Relaxed point defects in AgGaTe2 (I-42d)

Each is one defect in a periodic cell, named by the atoms that it adds and removes. Nearby atoms may have rearranged, and its site needn't be the most stable one. Unless it was free, the lattice is the bulk crystal's, which may come from another functional.

Sb in place of one Te atom (Ag12Ga12SbTe23, charge +1, atomic moments summing to 1.3 μB), relaxed in HSE06:
48
Lattice="-9.4899 3.1633 -6.0244 -3.1633 9.4899 6.0244 3.1633 9.4899 -6.0244" pbc="T T T"
Ag -6.306 9.526 -9.055
Ag -6.382 15.82 -9.057
Ga -3.229 12.648 -9.028
Te -7.874 7.818 -7.562
Te -4.74 11.153 -7.488
Te -7.879 14.075 -7.539
Ag -9.467 9.493 -6.058
Ga -6.375 6.303 -5.992
Ag -3.129 9.451 -6.011
Ga -6.311 12.63 -5.993
Ga -0.004 12.668 -6.007
Ag -9.442 15.817 -6.042
Ga -6.304 18.957 -6.016
Sb -7.882 4.729 -4.542
Te -4.877 7.905 -4.532
Te 1.435 7.89 -4.531
Te -7.786 11.057 -4.509
Te -1.451 11.066 -4.522
Te -4.87 14.248 -4.519
Te -7.773 17.397 -4.518
Ag -3.175 6.326 -3.027
Ga -6.307 9.49 -3.013
Ga -0.007 9.478 -3.012
Ag -9.472 12.676 -3.031
Ag -3.168 12.652 -3.03
Ga -6.333 15.809 -2.997
Ga 0 15.853 -2.975
Te -1.57 1.744 -1.517
Te -4.742 4.61 -1.536
Te -7.901 7.995 -1.546
Te -1.592 8.024 -1.523
Te -11.031 10.985 -1.481
Te -4.734 10.954 -1.507
Te -1.565 14.34 -1.522
Te -7.921 14.364 -1.497
Te -4.721 17.271 -1.519
Ag -6.3 6.319 -0.003
Ga -3.148 9.502 -0.005
Ag -6.338 12.644 -0.023
Ga -3.166 15.774 -0.013
Ag -0.054 18.959 -0.015
Te -1.71 4.795 1.489
Te -4.608 7.92 1.5
Te -8.038 11.09 1.505
Te -1.682 11.088 1.482
Te -4.631 14.218 1.499
Ag -6.318 9.506 3.011
Ga -3.119 12.679 3.002

Sb in place of one Te atom (Ag12Ga12SbTe23, atomic moments summing to 0.6 μB), relaxed in HSE06:
48
Lattice="-9.4899 3.1633 -6.0244 -3.1633 9.4899 6.0244 3.1633 9.4899 -6.0244" pbc="T T T"
Ag -6.302 9.515 -9.04
Ga -3.21 12.699 -9.033
Ag -6.37 15.797 -9.036
Te -7.877 7.797 -7.555
Te -4.711 11.163 -7.503
Te -7.893 14.064 -7.526
Ga -6.378 6.289 -5.988
Ag -9.457 9.48 -6.041
Ag -3.119 9.46 -6.005
Ga -6.298 12.611 -6.019
Ag -9.453 15.813 -6.03
Sb -7.861 4.707 -4.533
Te -4.868 7.893 -4.537
Te 1.445 7.885 -4.533
Te -7.776 11.061 -4.504
Te -1.438 11.069 -4.511
Te -4.875 14.234 -4.523
Te -7.768 17.398 -4.52
Ag -3.175 6.322 -3.011
Ga -6.296 9.472 -3.032
Ga 0.001 9.469 -3.024
Ag -9.471 12.673 -3.016
Ag -3.165 12.654 -3.016
Ga -6.334 15.803 -3.006
Te -1.576 1.712 -1.539
Te -4.729 4.608 -1.497
Te -7.889 7.995 -1.543
Te -1.573 8.017 -1.515
Te -4.739 10.94 -1.507
Te -11.04 10.966 -1.488
Te -1.564 14.348 -1.517
Te -7.91 14.364 -1.489
Te -4.726 17.262 -1.521
Ga -3.15 3.153 -0.007
Ag -6.298 6.321 0.01
Ga -9.463 9.472 0.002
Ga -3.141 9.493 -0.017
Ag -6.327 12.637 -0.006
Ga -3.168 15.791 -0.016
Ag -0.025 18.969 -0.01
Te -1.703 4.761 1.493
Te -4.596 7.919 1.503
Te -8.053 11.087 1.504
Te -1.694 11.08 1.49
Te -4.62 14.224 1.5
Ga -3.153 6.342 3.026
Ag -6.335 9.491 2.99
Ga -3.138 12.673 3.006

Sb in place of one Te atom (Ag12Ga12SbTe23, charge +3), relaxed in HSE06:
48
Lattice="-9.4899 3.1633 -6.0244 -3.1633 9.4899 6.0244 3.1633 9.4899 -6.0244" pbc="T T T"
Ag -6.299 9.529 -9.061
Ag -6.4 15.829 -9.085
Ga -3.209 12.637 -8.99
Te -7.856 14.092 -7.555
Te -7.852 7.844 -7.546
Te -4.761 11.157 -7.478
Ag -3.131 9.466 -6.022
Ga -0.005 12.697 -5.971
Ag -9.422 15.816 -6.047
Ga -6.292 18.943 -5.968
Ga -6.367 6.332 -5.92
Ga -6.301 12.66 -5.95
Sb -7.91 4.7 -4.543
Te -4.853 7.944 -4.51
Te 1.444 7.894 -4.519
Te -7.798 11.064 -4.508
Te -1.465 11.078 -4.522
Te -4.858 14.277 -4.488
Te -7.775 17.381 -4.49
Ag -3.166 6.33 -3.034
Ga -6.304 9.522 -2.982
Ga -0.011 9.491 -3
Ag -9.462 12.686 -3.039
Ag -3.161 12.666 -3.028
Ga -6.32 15.819 -2.932
Ga 0 15.893 -2.913
Te -7.905 7.982 -1.566
Te -1.562 1.754 -1.481
Te -4.741 4.644 -1.53
Te -1.602 8.031 -1.525
Te -4.724 10.984 -1.494
Te -1.558 14.336 -1.506
Te -7.948 14.366 -1.463
Te -4.692 17.292 -1.486
Te -10.986 11.022 -1.441
Ag -6.303 6.343 0.004
Ag 0.019 6.344 -0.045
Ga -3.143 9.518 0.023
Ag -6.349 12.648 -0.026
Ga -3.16 15.751 0.029
Ag -0.067 18.942 -0.01
Te -1.699 4.837 1.503
Te -4.604 7.931 1.514
Te -8.01 11.101 1.521
Te -1.654 11.105 1.485
Te -4.639 14.196 1.518
Ag -6.301 9.519 3.036
Ga -3.096 12.678 3.04
